Relaxed surfaces of K2ZnSnTe4 (I-42m)

Miller indices refer to the conventional cell with roughly a = 8.5 Å, c = 7.2 Å. A slab's termination, or an adsorbate's site, needn't be the most stable one. Unless it was free, the lattice is the bulk crystal's, which may come from another functional.

A (110) slab (6 K, 3 Sn, 12 Te and 3 Zn atoms), relaxed in r2SCAN+rVV10:
24
Lattice="7.0213 0 0 -3.4345 6.124 0 0 0 33.7359" pbc="T T F"
K -0.788 4.561 8.098
Te 0.966 1.541 8.688
Sn -0.009 0.021 10.798
Zn 1.797 3.057 10.801
Te 4.438 3.508 10.782
Te 0.877 5.602 10.842
Te 0.915 1.587 12.882
K 4.4 1.54 13.837
K -0.837 4.599 13.835
Te 2.705 4.64 14.783
Zn 7.013 0.002 16.868
Te 2.662 0.438 16.868
Te -0.935 2.544 16.868
Sn 1.786 3.067 16.868
Te 2.705 4.64 18.953
K 4.4 1.54 19.899
K -0.837 4.599 19.901
Te 0.915 1.587 20.854
Sn -0.009 0.021 22.938
Zn 1.797 3.057 22.935
Te 0.877 5.602 22.894
Te 4.438 3.508 22.953
Te 0.966 1.541 25.048
K -0.788 4.561 25.638

A (110) slab (6 K, 3 Sn, 12 Te and 3 Zn atoms), relaxed in r2SCAN+rVV10 with the first 8 atoms held:
24
Lattice="7.0213 0 0 -3.4345 6.124 0 0 0 31.6499" pbc="T T F"
Te 0.922 1.574 13.839
K 4.407 1.531 14.782
K -0.821 4.593 14.782
Te 2.715 4.636 15.725
Zn 0 0 17.811
Te 2.671 0.434 17.811
Te -0.928 2.542 17.811
Sn 1.793 3.062 17.811
Te 2.5 4.268 8.074
K 4.705 1.451 8.933
K -1.036 4.813 8.933
Te 1.215 2.074 9.421
Sn 0.022 0.037 11.629
Zn 1.84 3.141 11.852
Te 4.505 3.489 11.881
Te 0.84 5.636 11.881
Te 2.712 4.631 19.904
K 4.43 1.514 20.829
K -0.847 4.605 20.829
Te 0.916 1.564 21.801
Zn 2.062 3.521 23.075
Te 4.53 3.516 23.85
Te 0.851 5.671 23.85
Sn 0.035 0.059 24.068

A (100) slab (6 K, 3 Sn, 12 Te and 3 Zn atoms), relaxed in r2SCAN+rVV10:
24
Lattice="7.0971 0 0 0 8.5682 0 0 0 27.0782" pbc="T T F"
Te 1.725 1.484 7.73
Te 5.372 7.084 7.73
Zn 0 0 9.163
Sn 3.549 0 9.159
K 3.549 4.284 9.341
K 0 4.284 9.376
Te 5.361 1.477 10.665
Te 1.736 7.091 10.665
Te 1.827 2.795 12.082
Te 5.27 5.773 12.082
K 0 0 13.539
K 3.549 0 13.539
Sn 0 4.284 13.539
Zn 3.549 4.284 13.539
Te 5.27 2.795 14.996
Te 1.827 5.773 14.996
Te 1.736 1.477 16.413
Te 5.361 7.091 16.413
K 0 4.284 17.702
K 3.549 4.284 17.737
Zn 0 0 17.915
Sn 3.549 0 17.919
Te 5.372 1.484 19.348
Te 1.725 7.084 19.348

A (301) slab (8 K, 4 Sn, 16 Te and 4 Zn atoms), relaxed in r2SCAN+rVV10 with the first 12 atoms held:
32
Lattice="8.5682 0 0 -4.2841 11.4754 0 0 0 26.2454" pbc="T T F"
Te 1.475 10.831 11.717
Te 2.809 7.041 11.804
K 0 1.506 12.442
Zn 4.284 1.506 12.442
Te -1.475 7.447 13.079
Te 5.759 3.656 13.166
Sn 0 9.69 13.766
K 4.284 9.69 13.766
Te 1.475 4.247 14.367
Te 2.809 0.457 14.454
Zn 0 6.398 15.091
K 4.284 6.398 15.091
Te 2.647 9.013 7.768
K 4.135 0.415 8.355
Te 7.094 2.193 8.928
Te 5.745 5.867 8.982
Sn 3.457 11.123 9.24
Zn 4.274 7.941 9.738
K -0.058 8.119 9.894
Te -2.848 10.196 10.444
Te 2.75 2.607 10.486
Sn 4.317 4.798 11.102
K -0.044 4.774 11.193
Te 7.039 0.926 15.722
Te 1.533 8.561 15.732
K 4.303 3.01 16.439
Sn -0.035 3.174 16.455
Te -1.436 5.439 17.136
Te -3.159 8.916 17.113
Zn -3.828 11.298 17.148
K -0.32 10.557 17.851
Te 1.506 1.905 18.377

A (211) slab (8 K, 4 Sn, 16 Te and 4 Zn atoms), relaxed in r2SCAN+rVV10 with the first 16 atoms held:
32
Lattice="7.0213 0 0 -1.641 11.0041 0 0 0 27.3612" pbc="T T F"
Sn 0 3.336 11.152
K -0.821 8.838 11.152
Te 4.299 2.902 11.438
Te 2.715 9.393 11.916
Te 0.922 5.798 12.026
Te 0.878 1.142 12.599
Zn 5.228 0.78 12.838
K 4.407 6.282 12.838
K 2.614 3.726 14.524
Sn 1.793 9.228 14.524
Te -0.928 8.794 14.81
Te 6.15 4.281 15.287
Te 4.356 0.686 15.398
Te 2.671 7.034 15.971
K 0.821 1.169 16.209
Zn 0 6.671 16.209
K 4.491 3.274 7.793
Te 0.693 7.98 8.073
Te 6.029 0.053 8.397
Te 0.888 3.501 8.491
Sn 3.19 8.714 8.763
Te 4.382 6.333 9.283
K 2.501 0.502 9.521
Zn 1.678 5.874 9.471
Sn 5.231 4.151 17.915
K 4.417 9.658 17.963
Te 2.52 3.652 18.154
Te -0.964 6.653 18.735
Te 0.943 10.063 18.74
Zn 3.628 1.318 18.888
Te 6.15 1.984 19.317
K 2.349 6.874 19.599
